Relaxed structures from a DFT study of an O vacancy near the interface of amorphous Al2O3 on amorphous InGa3Zn2O8

They can include metastable forms and reference structures, such as a clean host or a free molecule. Learned potentials proposed many of the starting structures, and made any amorphous part.

A periodic cell (Al104Ga60In20O315Zn40), relaxed in HSE06:
539
Lattice="11 11 0 -11 11 0 0 0 25.3497" pbc="T T T"
Ga -2.634 3.89 0.209
O 7.887 9.335 0.201
O -3.194 9.361 0.223
O 0.206 9.93 0.243
Ga -2.676 14.87 0.229
O 0.283 20.885 0.268
In 2.668 4.051 0.43
In 2.517 14.89 0.395
Zn -3.76 11.256 0.577
O -5.408 7.172 0.684
Zn 7.541 11.285 0.698
Zn 3.588 11.683 0.659
Zn -7.415 11.753 0.664
Ga 5.697 5.933 0.79
Ga -1.481 9.1 0.948
Ga 5.541 16.225 0.943
Ga -1.405 20.071 0.915
O 3.794 5.706 1.018
Ga 3.433 18.311 0.975
O -2.125 5.47 1.141
Ga 3.156 7.455 1.096
O 3.682 16.446 1.121
O -2.055 16.45 1.124
In -0.121 6.171 1.198
O 1.347 7.757 1.204
O -5.173 14.058 1.212
O 5.789 14.177 1.192
In -0.038 17.173 1.229
O 1.512 18.708 1.178
O -1.958 2.842 1.581
Zn 0.014 2.882 1.609
O -1.992 13.831 1.612
O 0.374 0.977 1.731
O 3.227 10.105 1.718
O 0.338 11.96 1.739
O 2.961 13.294 1.67
O -8.08 13.392 1.664
Zn -0.061 13.875 1.657
O -7.718 10.189 1.755
Zn -9.548 9.705 1.878
Zn 1.344 9.997 1.879
O 8.975 10.547 2.126
O -2.048 10.509 2.174
O -4.784 11.259 2.23
O 6.269 11.353 2.187
O 0.715 4.525 2.343
O -1.179 7.781 2.333
O 0.759 15.476 2.337
O -1.142 18.782 2.31
Ga -4.95 13.024 2.613
Ga 6.046 13.101 2.615
O -7.083 7.835 2.733
O 3.963 7.874 2.742
O -5.026 16.68 2.722
Zn -2.764 17.396 2.707
O -5.031 5.515 2.783
Zn -2.736 6.388 2.787
O -3.78 7.978 3.129
O 7.251 8.038 3.111
Ga -0.782 11.404 3.145
Ga 10.29 11.399 3.105
Zn -2.265 3.64 3.261
Ga -5.421 7.289 3.323
Zn -2.344 14.664 3.263
Ga 3.818 9.87 3.437
Ga -8.186 13.049 3.448
Ga 5.62 7.382 3.473
Ga -7.141 9.93 3.458
In -3.714 9.98 3.487
In 7.283 10.04 3.475
Ga 2.825 13.032 3.458
O 0.334 9.874 3.606
O 0.355 20.838 3.576
Zn -6.201 15.576 3.723
O -6.358 13.554 3.836
O 0.964 6.77 3.924
Ga -0.298 8.1 3.936
O -3.736 13.418 3.947
O 7.291 13.444 3.926
O 4.652 13.542 3.86
Zn 4.758 15.582 3.907
O 0.931 17.735 3.9
Ga -0.316 19.081 3.945
Ga 1.26 4.856 4.068
O -8.145 11.393 4.148
O 2.845 11.354 4.106
Ga 1.254 15.829 4.076
O -1.001 1.833 4.278
O -2.302 5.207 4.299
O -1.011 12.847 4.299
O -2.337 16.243 4.271
Zn 2.787 18.156 4.275
Zn 2.813 7.144 4.353
O 5.396 9.706 4.367
O -5.593 9.756 4.421
O 1.739 2.977 4.572
O 3.131 5.21 4.573
O 1.759 13.959 4.583
O 3.088 16.22 4.659
O -8.066 8.939 5
O 2.931 8.938 5.027
O -2.403 10.686 4.972
O 8.605 10.679 4.962
O -5.914 7.215 5.144
Zn -9.428 10.35 5.097
Zn 1.567 10.357 5.113
O 5.078 7.241 5.229
Ga -2.71 12.525 5.23
Ga 8.3 12.522 5.212
Ga -5.519 13.494 5.527
O -5.087 15.298 5.535
O -0.984 8.042 5.619
Ga 5.468 13.46 5.57
O 5.898 15.263 5.621
O -0.984 19.028 5.627
Zn -0.296 2.924 5.843
O 0.525 4.723 5.814
O 0.511 15.702 5.82
Zn -0.306 13.911 5.876
Ga -6.427 8.853 5.964
Ga 4.561 8.881 6.008
O -4.376 12.195 6.139
O 6.63 12.159 6.112
In -3.192 4.97 6.194
In -3.189 15.984 6.178
Zn 4.8 5.777 6.389
Zn 4.797 16.861 6.42
O -2.248 2.858 6.495
In 2.424 3.858 6.502
O -2.259 13.875 6.505
In 2.427 14.872 6.52
Zn -0.263 6.365 6.565
Zn -0.26 17.349 6.576
In -1.892 9.584 6.709
In 9.101 9.573 6.702
O 0.57 10.321 6.709
O -6.935 13.481 6.729
O 4.037 13.453 6.745
O 0.57 21.305 6.697
O -6.485 10.447 6.995
O 4.531 10.467 7.009
O 7.079 9.177 7.235
O -3.911 9.197 7.253
O 0.949 2.48 7.442
Ga -4.716 10.832 7.363
Ga 6.31 10.827 7.395
O -1.822 5.734 7.452
O 1.303 7.097 7.485
O 0.956 13.481 7.46
O -1.832 16.744 7.455
O 1.3 18.079 7.5
O 3.576 5.103 7.712
O -4.701 6.021 7.658
O 3.607 16.099 7.735
O -4.716 16.992 7.656
O -6.795 8.054 7.779
O 4.193 8.08 7.819
Ga 0.844 8.785 7.798
Zn -9.51 11.607 7.772
Zn 1.501 11.608 7.796
Ga 0.845 19.775 7.792
O -2.125 11.281 8.089
O 8.84 11.263 8.087
Ga -6.56 12.934 8.434
O -0.9 8.881 8.494
Ga 4.445 12.94 8.455
In -2.967 13.217 8.486
In 8.044 13.227 8.481
O -0.9 19.88 8.489
Zn 2.861 6.711 8.68
Ga -7.148 9.79 8.669
Ga 3.857 9.81 8.701
O -4.886 12.164 8.707
O 6.127 12.185 8.702
Zn 2.866 17.71 8.696
In -4.832 7.837 8.778
In 6.16 7.823 8.77
O -8.97 9.547 8.917
O 2.022 9.573 8.918
O -7.859 11.761 8.887
O 3.158 11.76 8.917
Ga -5.536 15.836 8.97
Ga 5.455 15.848 8.954
O -3.874 4.001 9.068
O -3.872 14.989 9.1
Ga 0.367 2.752 9.214
Zn -2.219 5.143 9.223
Ga 0.368 13.754 9.23
Zn -2.217 16.13 9.222
O -1.354 3.227 9.524
O -1.356 14.224 9.527
O -5.545 9.696 9.647
O 5.49 9.716 9.634
O -6.518 14.313 9.642
O 0.253 0.885 9.698
O 0.257 11.893 9.726
O 4.491 14.32 9.658
O 1.607 3.963 9.843
Ga -1.399 10.945 9.791
Ga 9.598 10.939 9.782
O 1.61 14.97 9.848
Ga -1.513 7.929 9.936
Ga -1.519 18.924 9.927
O -6.141 6.309 9.972
O 4.861 6.298 9.971
O -3.229 7.325 9.978
O -3.234 18.32 9.97
O -0.942 6.251 10.362
Zn -9.069 11.077 10.376
Zn 1.926 11.077 10.394
O -0.946 17.248 10.361
O 2.105 6.934 10.629
Zn -4.716 11.243 10.566
Zn 6.306 11.253 10.57
O -2.785 12.007 10.571
O 8.226 12.013 10.569
O 2.108 17.932 10.64
Ga 3.081 3.358 10.828
Ga 3.085 14.368 10.835
O -1.206 9.488 11.007
O -1.213 20.484 10.999
In 0.735 5.427 11.168
In 0.732 16.428 11.171
O 2.987 9.811 11.348
O -8.034 9.818 11.358
O -8.554 12.772 11.545
O 2.453 12.78 11.549
In -1.856 2.593 11.669
Zn -3.157 6.315 11.748
In -1.863 13.588 11.669
Zn -3.155 17.309 11.743
Ga 4.448 6.362 11.771
Ga 4.445 17.375 11.774
Ga 2.207 8.288 11.908
Ga 2.204 19.289 11.917
O -0.028 3.556 11.995
O 3.567 4.667 12.048
O -0.027 14.546 11.995
O -5.671 12.02 12.08
O 5.338 12.027 12.077
O 3.568 15.678 12.052
O -2.786 4.457 12.159
O -2.782 15.454 12.162
O -4.915 6.91 12.425
O 6.085 6.902 12.422
Zn 3.699 11.158 12.541
Zn -7.307 11.147 12.554
O -0.682 1.106 12.845
Ga 1.101 1.556 12.847
O -0.687 12.101 12.847
Ga 1.095 12.564 12.838
Ga -1.136 9.102 12.862
Ga -1.139 20.099 12.852
O 3.505 7.464 12.981
O -2.491 7.846 12.97
O 0.643 8.329 13.006
O 3.504 18.472 12.992
O -2.493 18.841 12.964
O 0.635 19.323 13.006
O 0.631 5.651 13.286
O 0.623 16.646 13.286
Ga -4.799 12.855 13.426
Ga 6.204 12.862 13.424
O -9.006 11.083 13.548
O 1.995 11.085 13.528
Ga -4.247 8.24 13.557
Ga 6.754 8.236 13.55
O -2.957 13.108 13.626
O 8.047 13.111 13.624
Al 0.072 4.061 13.71
O -4.993 14.664 13.689
O 6.01 14.669 13.693
Al 0.069 15.055 13.712
Al -3.162 4.09 13.845
Zn 4.134 4.14 13.782
O -4.422 10.034 13.798
O 6.58 10.029 13.791
Al -3.165 15.083 13.846
Zn 4.139 15.15 13.783
O 1.31 2.868 14.082
O 1.311 13.866 14.081
Al 0.722 7.058 14.285
Al 0.716 18.052 14.284
O -1.264 10.025 14.448
O 9.728 10.026 14.436
O -1.44 4.032 14.61
Ga -1.538 11.945 14.595
Ga 9.465 11.949 14.591
O -1.442 15.027 14.612
O -3.478 5.605 14.806
Al -7.24 7.499 14.842
Al 3.764 7.492 14.822
O -3.479 16.6 14.808
O 4.234 5.707 15.03
O 4.234 16.71 15.034
O -5.2 7.614 15.108
O 5.797 7.611 15.101
O -7.599 9.303 15.102
O 3.405 9.297 15.086
O -5.465 12.357 15.13
O 5.541 12.358 15.127
Al -8.956 10.48 15.18
Al 2.048 10.479 15.155
O 2.118 6.786 15.266
O -0.643 7.283 15.34
Al -4.5 10.841 15.333
Al 6.507 10.84 15.323
O 2.11 17.78 15.266
O -0.649 18.28 15.337
O 3.328 3.435 15.512
O 3.331 14.432 15.509
Al -5.094 5.796 15.64
Al -5.095 16.788 15.638
Al -2.204 6.497 15.748
Al -2.207 17.491 15.753
O -0.431 1.91 15.896
Al 1.483 2.525 15.857
Al 2.586 5.131 15.896
O -2.908 11.376 15.917
O 8.096 11.376 15.916
O -0.425 12.905 15.892
Al 1.485 13.516 15.853
Al 2.583 16.125 15.892
Al -1.017 19.996 15.94
Al -1.007 8.997 15.957
O 0.727 9.652 16.035
O 2.334 11.964 16.047
O 0.705 20.658 16.049
O 0.893 4.289 16.116
O -2.692 8.221 16.1
O -8.676 11.975 16.055
O 0.889 15.28 16.115
O -2.697 19.218 16.097
Al -6.173 13.697 16.178
Al 4.834 13.702 16.173
Al -1.118 3.573 16.404
Al -1.114 14.566 16.405
O -5.221 9.801 16.532
O 5.784 9.803 16.523
O -5.133 15.123 16.49
O 5.868 15.129 16.491
Al 6.632 8.212 16.744
Al -6.886 9.36 16.748
Al 4.119 9.357 16.723
Al -4.36 8.218 16.751
O -1.945 5.183 16.939
O -1.947 16.177 16.945
O -2.833 2.874 16.959
O -6.9 7.647 17.003
O 4.12 7.652 17.017
O -2.827 13.87 16.961
O -4.243 6.378 17.183
O -4.246 17.374 17.181
Al -3.609 4.422 17.368
Al -3.61 15.412 17.368
Al -2.939 12.21 17.486
Al 8.062 12.214 17.481
O 2.72 5.319 17.635
O -8.06 10.203 17.626
O 2.972 10.2 17.633
O 2.71 16.312 17.631
O -6.606 12.942 17.668
O 4.406 12.946 17.666
O 1.633 2.54 17.814
Al 1.221 9.619 17.765
O 1.641 13.529 17.807
Al 1.195 20.622 17.784
Al -8.236 12.029 17.926
Al 2.78 12.025 17.919
O -0.716 9.114 18.086
O -0.726 20.112 18.119
O -0.606 3.464 18.222
Al 1.269 4.351 18.243
Al 2.967 6.988 18.17
O 1.501 7.961 18.236
O -0.595 14.459 18.223
Al 1.259 15.345 18.238
Al 2.949 17.983 18.156
O 1.486 18.958 18.241
O -4.367 11.619 18.338
O 6.635 11.614 18.337
O -4.064 8.535 18.478
O 6.931 8.535 18.468
O -1.525 11.816 18.473
O 9.451 11.813 18.496
Al 0.016 1.809 18.561
O 0.212 5.739 18.575
O -10.024 11.207 18.598
O 1 11.191 18.596
Al 0.034 12.802 18.558
O 0.205 16.738 18.576
Al -3.65 6.835 18.943
Al -3.662 17.832 18.938
Al -1.434 5.063 18.96
Al -0.147 7.437 18.952
Al -1.438 16.058 18.961
Al -0.16 18.433 18.962
O -3.397 4.789 19.087
O -1.905 6.871 19.09
O -3.411 15.779 19.088
O -1.919 17.861 19.095
Al -5.775 12.544 19.213
Al 5.238 12.558 19.212
Al -1.427 10.252 19.329
Al -4.528 10.056 19.409
Al 6.476 10.065 19.382
Al 9.544 10.243 19.352
O -6.203 9.361 19.615
O 4.838 9.35 19.692
O -7.509 11.922 19.666
O 3.509 11.928 19.667
O 3.555 6.82 19.805
O 3.567 17.807 19.776
O 1.965 4.263 20.041
O 1.957 15.255 20.036
O -4.939 6.445 20.102
O 6.056 6.449 20.109
O -4.976 13.913 20.139
O 6.064 13.915 20.123
O 8.047 10.049 20.237
O -2.921 10.107 20.209
O 0.556 1.891 20.272
O 0.581 12.873 20.266
Al -9.932 11.146 20.484
Al 1.106 11.128 20.479
Al -4.769 15.697 20.518
Al 6.24 15.703 20.521
Al -6.003 7.843 20.615
O -8.822 9.733 20.583
O 2.237 9.729 20.618
O -5.19 11.457 20.622
O 5.816 11.473 20.634
O -1.124 4.701 20.681
O 0.296 7.495 20.668
Al 4.998 7.831 20.679
Al -7.147 10.453 20.668
Al 3.904 10.488 20.692
O -1.123 15.691 20.681
O 0.281 18.471 20.68
Al 3.017 5.494 20.814
O -0.443 10.304 20.757
Al 3.035 16.481 20.787
O -0.476 21.318 20.776
Al 1.391 3.059 21.219
Al 1.423 14.032 21.217
O 4.456 4.635 21.43
O 4.456 15.584 21.372
Al 0.134 5.83 21.53
Al 1.826 8.136 21.547
O -4.656 8.647 21.539
Al -4.349 12.813 21.483
Al 6.66 12.837 21.479
Al 0.17 16.787 21.526
Al 1.819 19.136 21.524
O 6.317 8.575 21.691
O 1.885 6.243 21.935
O 3.686 8.14 21.948
O -7.314 8.229 21.866
Al 7.702 9.539 21.905
Al -3.295 9.61 21.869
O -2.672 13.353 21.94
O 1.92 17.246 21.912
O -3.725 4.867 22.027
O 8.336 13.324 21.991
O -3.732 15.875 22.017
Al -2.051 15.194 22.131
Al -2.032 4.224 22.155
O -8.241 13.448 22.229
O 2.793 13.418 22.226
O -9.907 11.377 22.28
O 1.118 11.373 22.273
O 0.507 3.995 22.391
O 0.551 14.975 22.387
O -7.007 10.947 22.468
O 4.026 10.898 22.511
Al -0.289 10.18 22.572
Al -6.787 14.366 22.649
Al 4.218 14.379 22.649
Al -0.284 21.155 22.588
O -1.136 6.061 22.746
O -1.825 9.077 22.706
O -1.795 20.024 22.695
O -3.804 11.122 22.833
O -5.304 13.435 22.845
O 5.713 13.458 22.844
O -1.068 16.983 22.79
O 7.196 11.047 22.887
O 0.875 8.817 23.035
Al -8.443 11.83 23.032
Al 2.583 11.806 23.04
O 0.904 19.803 23.032
Al -4.355 5.755 23.432
O -5.915 6.404 23.389
Al -4.333 16.731 23.443
Al -1.695 7.49 23.521
Al -6.719 7.915 23.464
Al -5.541 10.821 23.482
Al 8.515 12.311 23.458
Al -2.459 12.412 23.453
Al -1.617 18.446 23.514
O 5.114 6.422 23.65
Al 4.255 7.915 23.566
Al 5.48 10.749 23.559
O -0.965 11.507 23.821
O -1.665 3.816 23.939
O 10.016 11.433 23.861
O -1.685 14.717 23.915
O -3.295 18.084 23.947
O -3.36 7.112 24.005
Al 0.072 14.987 24.046
Al 0.112 3.94 24.068
O -5.544 9.15 24.1
O 5.45 9.1 24.262
O -6.904 14.456 24.404
O 4.096 14.464 24.409
O 2.962 19.011 24.628
O 2.899 8.095 24.694
O -8.834 11.552 24.689
O 2.134 11.565 24.693
O -4.319 4.569 24.813
Al 1.042 8.439 24.791
Al -5.223 13.647 24.804
Al 5.766 13.587 24.756
O -4.309 15.551 24.815
Al 1.133 19.376 24.777
O -5.768 11.833 24.916
O 5.182 11.851 24.904
O -3.405 12.916 24.856
O 7.594 12.902 24.864
O 0.511 2.546 25.032
O 0.99 5.123 25.035
O -0.72 7.719 24.986
Al 6.727 8.107 25.044
Al -4.375 8.178 25.026
O 0.968 16.15 25.006
O -0.645 18.69 24.979
O 0.544 13.608 25.066
Al 0.444 0.736 25.203
Al 0.403 11.778 25.164
